Relaxed point defects in Sr2GeAs4 (I-42d)

Each is one defect in a periodic cell, named by the atoms that it adds and removes. Nearby atoms may have rearranged, and its site needn't be the most stable one. Unless it was free, the lattice is the bulk crystal's, which may come from another functional.

One Sr vacancy (As40Ge10Sr19), relaxed in r2SCAN:
69
Lattice="-10.3265 0 0 0 -10.3265 0 15.4897 15.4897 18.1868" pbc="T T T"
As -9.855 -6.793 0.192
As -0.737 -3.574 0.196
Sr -3.885 -2.604 0.909
As 0.469 -8.738 1.627
As -0.735 -1.635 1.616
Ge -0.049 -5.161 1.844
As -3.533 -5.76 2.028
As -6.794 -4.216 2.104
Sr -7.766 -1.102 2.671
Sr -2.706 1.473 2.721
As 1.541 -4.321 3.448
As -1.645 -5.72 3.545
Ge -5.212 -5.161 3.638
As -5.835 1.587 3.771
As -4.513 -1.622 3.882
Sr 1.477 2.726 4.371
Sr -1.38 -2.545 4.558
As -4.496 -3.575 5.313
As 4.481 3.519 5.261
Ge -5.227 0.022 5.48
As 1.532 -0.561 5.624
As -1.734 0.639 5.675
Sr 2.61 -3.714 6.325
Sr -2.646 3.712 6.374
As 3.457 -0.666 7.094
As -3.637 0.634 7.179
Ge -0.06 0.067 7.294
As 0.574 3.589 7.381
As -0.597 -3.467 7.483
Sr 3.646 2.529 8.138
Sr 6.638 -2.566 8.18
As 0.587 1.705 8.906
As -0.631 -1.557 8.975
Ge 0.007 5.188 9.08
As 3.579 5.723 9.235
As 6.828 4.565 9.288
Sr 2.569 -1.529 9.99
Sr 7.732 1.495 10.014
As 1.665 5.725 10.716
As 8.743 4.568 10.769
Ge 5.169 5.102 10.924
As 4.531 1.519 11.028
As 5.751 8.584 11.098
Sr 1.473 2.527 11.825
Sr 8.81 7.76 11.866
As 4.565 3.429 12.519
As 5.737 6.699 12.624
Ge 5.105 10.223 12.709
As 1.53 9.654 12.827
As 8.624 10.955 12.909
Sr 2.517 6.577 13.631
Sr 7.772 3.676 13.679
As 3.433 9.65 14.33
As 6.699 10.852 14.377
Ge 10.267 10.27 14.524
As 10.993 3.546 14.688
As 9.646 6.776 14.747
Sr 3.785 12.839 15.446
Sr 6.644 7.567 15.632
As 10.98 11.919 16.117
As 9.659 8.708 16.235
Ge 10.268 5.124 16.367
As 6.691 4.291 16.548
As 13.828 5.685 16.465
Sr 12.786 8.812 17.286
Sr 7.724 11.387 17.331
As 8.682 14.498 17.893
As 11.942 5.718 17.984
Ge 15.431 15.451 18.158
